Relaxed crystal structures

CdSnN2 (Pmc21), relaxed in r2SCAN:
{"group": "Pmc2_1", "cell": {"a": 3.45, "b": 6.279, "c": 5.752}, "sites": [["Cd", "2b", 0.5, 0.1635, 0], ["Sn", "2a", 0, 0.6585, 0.0016], ["N", "2a", 0, 0.6428, 0.3598], ["N", "2b", 0.5, 0.8182, 0.8969]]}

PbZn2GeN4 (Pmn21), relaxed in r2SCAN:
{"group": "Pmn2_1", "cell": {"a": 6.621, "b": 5.74, "c": 5.412}, "sites": [["Zn", "4b", 0.2488, 0.1667, 0], ["Pb", "2a", 0, 0.3396, 0.5015], ["Ge", "2a", 0, 0.6768, 0.0026], ["N", "2a", 0, 0.3618, 0.9077], ["N", "2a", 0, 0.6908, 0.3469], ["N", "4b", 0.2241, 0.8347, 0.8763]]}

ZnSnN2 (Pmc21), relaxed in r2SCAN:
{"group": "Pmc2_1", "cell": {"a": 3.375, "b": 5.822, "c": 5.473}, "sites": [["Zn", "2b", 0.5, 0.1678, 0], ["Sn", "2a", 0, 0.6724, 0.0015], ["N", "2a", 0, 0.6658, 0.3804], ["N", "2b", 0.5, 0.8389, 0.8748]]}

CdSiN2 (Pmc21), relaxed in r2SCAN:
{"group": "Pmc2_1", "cell": {"a": 3.022, "b": 5.95, "c": 5.273}, "sites": [["Cd", "2b", 0.5, 0.1656, 0], ["Si", "2a", 0, 0.6462, 0.0037], ["N", "2a", 0, 0.5989, 0.3281], ["N", "2b", 0.5, 0.794, 0.9302]]}
